Relaxed structures: Ir(111) on HfO2(101) (tetragonal zirconia structure)

The metal film is strained to fit the substrate, and the learned potential PET-MAD placed it. DFT then relaxed the substrate's upper half and the film's two nearest planes, with the rest of the film rigid.

The substrate's slab alone (12 Hf and 24 O atoms), relaxed in r2SCAN+rVV10:
36
Lattice="0 -7.1372 0 6.2853 -3.5686 0 0 0 27.3865" pbc="T T F"
O 5.249 -9.108 5.5
O 5.249 -5.54 5.5
O 1.784 -7.182 5.749
O 1.784 -3.613 5.749
Hf 4.037 -7.074 6.448
Hf 0.816 -5.418 6.359
Hf 4.037 -3.506 6.448
Hf 0.816 -1.849 6.359
O 3.204 -8.916 7.045
O 3.204 -5.347 7.045
O 5.906 -7.262 7.266
O 5.906 -3.693 7.266
O 1.049 -5.47 8.417
O 1.049 -1.901 8.417
O 3.783 -7.137 8.719
O 3.783 -3.569 8.719
Hf 6.078 -7.137 9.303
Hf 2.936 -5.353 9.303
Hf 6.078 -3.569 9.303
Hf 2.936 -1.784 9.303
O 5.194 -8.926 9.901
O 5.194 -5.357 9.901
O 1.674 -7.254 10.186
O 1.674 -3.685 10.186
O 3.089 -5.475 11.343
O 3.089 -1.906 11.343
O 5.811 -7.138 11.559
O 5.811 -3.57 11.559
Hf 4.963 -8.871 12.152
Hf 1.898 -7.2 12.246
Hf 4.963 -5.303 12.152
Hf 1.898 -3.631 12.246
O 0.933 -5.398 12.861
O 0.933 -1.83 12.861
O 3.761 -7.31 13.096
O 3.761 -3.742 13.096

The strained film alone (28 Ir atoms), relaxed in r2SCAN+rVV10:
28
Lattice="0 -7.1372 0 6.2853 -3.5686 0 0 0 27.3865" pbc="T T F"
Ir 5.313 -8.776 15.471
Ir 2.619 -8.266 15.471
Ir 4.415 -6.227 15.471
Ir 1.721 -5.717 15.471
Ir 6.211 -4.188 15.471
Ir 3.517 -3.678 15.471
Ir 0.823 -3.168 15.471
Ir 4.109 -7.762 17.644
Ir 1.415 -7.253 17.644
Ir 5.905 -5.723 17.644
Ir 3.211 -5.214 17.644
Ir 0.517 -4.704 17.644
Ir 5.007 -3.174 17.644
Ir 2.313 -2.664 17.644
Ir 5.599 -7.259 19.818
Ir 2.905 -6.749 19.818
Ir 0.211 -6.239 19.818
Ir 4.701 -4.71 19.818
Ir 2.007 -4.2 19.818
Ir 3.803 -2.161 19.818
Ir 1.109 -1.651 19.818
Ir 5.299 -8.788 22.031
Ir 2.606 -8.278 22.031
Ir 4.401 -6.239 22.031
Ir 1.708 -5.729 22.031
Ir 6.197 -4.2 22.031
Ir 3.503 -3.69 22.031
Ir 0.81 -3.181 22.031
